Relaxed point defects in MgLu4Al6O16 (C2/m)

Each is one defect in a periodic cell, named by the atoms that it adds and removes. Nearby atoms may have rearranged, and its site needn't be the most stable one. Unless it was free, the lattice is the bulk crystal's, which may come from another functional.

One O vacancy (Al24Lu16Mg4O63), relaxed in r2SCAN:
107
Lattice="-7.0793 -6.1998 5.056 7.0793 -6.1998 -5.056 20.7454 0 0.0063" pbc="T T T"
Al 14.174 -6.212 -4.307
Al 24.55 -6.199 -4.294
O 10.147 -6.203 -4
O 20.514 -6.202 -3.999
O 5.467 -6.188 -3.756
O 15.83 -6.206 -3.754
O 13.28 -7.57 -3.59
O 23.666 -7.561 -3.588
O 13.288 -4.849 -3.589
O 23.665 -4.836 -3.588
Al 9.498 -7.744 -3.246
Al 19.867 -7.744 -3.238
Al 9.498 -4.66 -3.239
Al 19.863 -4.66 -3.242
Lu 6.139 -7.95 -2.523
Lu 16.503 -7.94 -2.519
Lu 6.137 -4.476 -2.545
Lu 16.496 -4.466 -2.524
Al 2.77 -7.74 -1.806
Al 13.133 -7.742 -1.8
Al 2.772 -4.65 -1.808
Al 13.132 -4.654 -1.805
O 9.342 -7.57 -1.459
O 9.351 -4.851 -1.453
O 19.717 -4.842 -1.454
O 19.717 -7.566 -1.448
O 6.9 -9.584 -1.328
O 17.263 -9.583 -1.312
O 12.073 -9.02 -1.32
O 22.454 -9.018 -1.321
O 6.8 -6.194 -1.289
O 17.169 -6.201 -1.28
O 12.07 -3.375 -1.332
O 22.458 -3.376 -1.314
O 17.265 -2.824 -1.321
O 9.596 -10.741 -1.171
O 19.969 -10.74 -1.152
O 4.418 -7.859 -1.164
O 14.779 -7.864 -1.155
O 4.429 -4.512 -1.173
O 14.778 -4.538 -1.155
O 9.563 -1.682 -1.163
O 19.968 -1.66 -1.159
O 2.13 -6.193 -1.05
O 12.484 -6.199 -1.045
Al 8.459 -6.208 -0.747
Al 18.828 -6.202 -0.745
Lu 5.2 -9.689 0.009
Lu 15.55 -9.687 0.006
Lu 0.017 -8.903 0.01
Lu 10.363 -8.925 0.006
Mg 5.188 -6.203 0.003
Mg 15.556 -6.2 0.009
Lu 10.368 -3.477 0
Lu 20.743 -3.489 0.004
Lu 5.17 -2.701 0.01
Lu 15.559 -2.718 0.008
Mg 10.343 -0.016 -0.01
Al 1.907 -6.203 0.764
Al 12.281 -6.2 0.762
O 8.245 -6.205 1.058
O 18.626 -6.202 1.062
O 5.963 -4.518 1.147
O 0.773 -10.75 1.166
O 11.138 -10.742 1.168
O 5.949 -7.86 1.176
O 16.339 -7.868 1.177
O 16.331 -4.541 1.175
O 0.775 -1.663 1.162
O 11.142 -1.662 1.173
O 3.474 -9.592 1.311
O 13.845 -9.581 1.335
O 8.653 -9.023 1.33
O 3.574 -6.186 1.283
O 13.942 -6.203 1.297
O -1.712 -3.378 1.323
O 8.662 -3.384 1.334
O 3.496 -2.811 1.314
O 13.847 -2.819 1.33
O -1.696 -9.026 1.359
O 1.027 -7.567 1.457
O 11.389 -7.562 1.464
O 1.021 -4.833 1.455
O 11.396 -4.837 1.469
Al 7.595 -7.748 1.82
Al 17.984 -7.742 1.828
Al 7.603 -4.659 1.814
Al 17.978 -4.657 1.819
Lu 4.188 -7.942 2.519
Lu 14.612 -7.939 2.535
Lu 4.245 -4.468 2.538
Lu 14.604 -4.459 2.535
Al 0.865 -4.683 3.246
Al 0.762 -7.881 3.281
Al 11.241 -7.745 3.251
Al 11.245 -4.656 3.255
O -2.923 -7.562 3.609
O 7.457 -7.563 3.607
O -2.916 -4.836 3.599
O 7.435 -4.841 3.599
O 4.895 -6.211 3.765
O 15.279 -6.198 3.772
O 0.21 -6.205 4.01
O 10.597 -6.201 4.014
Al -3.81 -6.191 4.306
Al 6.553 -6.21 4.305
Mg 13.665 -6.204 5.056
